Relaxed point defects in ScV3O9 (C2/c)

Each is one defect in a periodic cell, named by the atoms that it adds and removes. Nearby atoms may have rearranged, and its site needn't be the most stable one. Unless it was free, the lattice is the bulk crystal's, which may come from another functional.

One interstitial H atom (HO36Sc4V12, net moment 1 μB), relaxed in r2SCAN with the lattice free:
53
Lattice="7.1711 3.559 0.009 1.143 -3.5865 8.3242 12.0871 -0.0067 -16.6138" pbc="T T T"
O 14.317 1.034 -15.189
V 12.691 0.737 -15.081
O 12.384 -0.358 -13.879
O 16.218 3.521 -12.471
O 14.297 -0.847 -11.655
O 11.343 -0.967 -11.173
V 9.703 -0.806 -11.03
O 16.128 1.16 -10.943
V 14.744 0.188 -10.445
O 13.405 1.286 -10.124
O 9.332 0.102 -9.696
O 15.173 -0.659 -9.09
O 13.259 -3.448 -8.291
Sc 16.781 -1.727 -8.272
Sc 9.642 1.691 -8.333
O 13.237 3.441 -8.317
O 11.198 0.573 -7.485
O 8.271 0.882 -6.951
O 17.111 -0.096 -6.932
V 6.622 0.722 -6.882
O 12.951 -1.341 -6.427
V 11.634 -0.242 -6.114
V 16.712 0.739 -5.565
O 10.229 -1.172 -5.535
O 6.216 -0.164 -5.544
O 15.069 0.903 -5.428
O 12.099 0.833 -4.941
H 8.933 -0.452 -4.21
O 10.222 3.541 -4.17
Sc 6.533 -1.708 -4.132
O 8.25 -0.537 -3.521
O 5.303 -0.826 -2.73
O 14.069 0.316 -2.738
V 3.644 -0.654 -2.635
O 10.048 1.348 -2.423
V 8.703 0.295 -1.912
V 13.75 -0.756 -1.511
O 12.12 -1.006 -1.364
O 3.218 0.352 -1.38
O 7.313 1.283 -1.442
O 9.184 -0.888 -0.856
O 5.128 0.78 0.858
O 6.971 -1.288 1.447
O 11.136 -0.346 1.371
V 5.644 -0.271 2.029
O 4.311 -1.332 2.461
V 10.749 0.626 2.661
O 9.104 0.781 2.778
O 6.181 0.579 3.343
Sc 7.779 1.661 4.137
O 8.11 0.14 5.534
V 7.708 -0.711 6.899
O 6.062 -0.852 7.029

One interstitial Cu atom (CuO54Sc6V18, net moment 1 μB), relaxed in r2SCAN with the lattice free:
79
Lattice="6.1074 -0.0006 -8.3466 14.4521 0.016 -0.0155 21.6663 -10.6677 -0.0325" pbc="T T T"
Sc 31.414 -8.859 -8.348
O 20.543 -7.163 -8.21
O 32.99 -9.99 -7.621
O 18.563 -2.869 -7.612
O 25.811 -6.143 -7.313
V 28.366 -9.928 -6.968
O 30.008 -9.735 -7.047
O 27.551 -8.35 -6.976
O 22.827 -6.156 -6.983
O 24.429 -3.741 -6.961
V 14.009 -2.895 -6.951
O 15.648 -2.61 -7.02
O 17.29 -0.231 -7.011
O 31.803 -7.39 -6.871
V 21.193 -6.362 -6.787
O 20.392 -4.791 -6.673
O 13.071 -1.352 -6.72
Cu 26.154 -4.241 -6.448
V 26.279 -7.38 -6.266
V 19.009 -3.764 -6.296
V 11.817 -0.245 -6.292
O 24.89 -8.377 -5.904
O 17.657 -4.803 -5.839
O 13.441 -4.084 -5.786
O 10.398 -1.206 -5.766
V 38.564 -9.946 -5.75
V 24.003 -2.704 -5.656
O 36.926 -9.753 -5.641
V 31.421 -6.393 -5.609
O 22.37 -2.484 -5.645
O 6.279 -0.123 -5.587
O 20.885 -7.283 -5.448
O 29.775 -6.299 -5.445
O 34.016 -9.915 -5.1
O 19.419 -2.743 -5.06
O 26.873 -6.676 -4.894
O 39.154 -10.647 -4.252
Sc 35.612 -8.946 -4.207
Sc 28.373 -5.382 -4.186
Sc 6.567 -1.721 -4.197
O 17.665 -7.008 -4.084
O 10.048 -3.451 -4.124
O 15.455 -4.172 -3.489
O 8.184 -0.681 -3.379
O 22.748 -7.958 -3.285
O 12.449 -4.415 -3.048
O 21.35 -3.317 -2.959
O 35.93 -10.578 -2.891
O 19.81 -8.187 -2.776
V 10.819 -4.274 -2.758
O 5.254 -0.877 -2.806
O 31.751 -9.407 -2.688
V 18.188 -7.902 -2.668
O 24.544 -5.852 -2.707
V 3.614 -0.679 -2.691
O 28.723 -6.758 -2.646
O 17.265 -2.233 -2.52
V 30.403 -10.418 -2.161
V 23.214 -6.874 -2.114
V 15.951 -3.335 -2.145
O 21.875 -5.833 -1.72
O 29.1 -9.358 -1.63
V 21.062 -4.232 -1.592
O 14.574 -2.405 -1.583
O 24.919 -10.353 -1.455
V 13.845 -0.793 -1.523
V 28.315 -7.791 -1.411
O 10.54 -3.397 -1.384
O 12.199 -0.914 -1.411
O 26.673 -7.963 -1.335
O 17.864 -7.028 -1.285
O 19.427 -4.462 -1.289
O 16.45 -4.386 -0.96
O 9.264 -0.715 -0.893
O 23.764 -7.694 -0.779
O 7.341 -3.476 -0.198
Sc 18.028 -5.365 -0.073
Sc 10.846 -1.789 -0.051
O 14.486 -0.051 -0.062
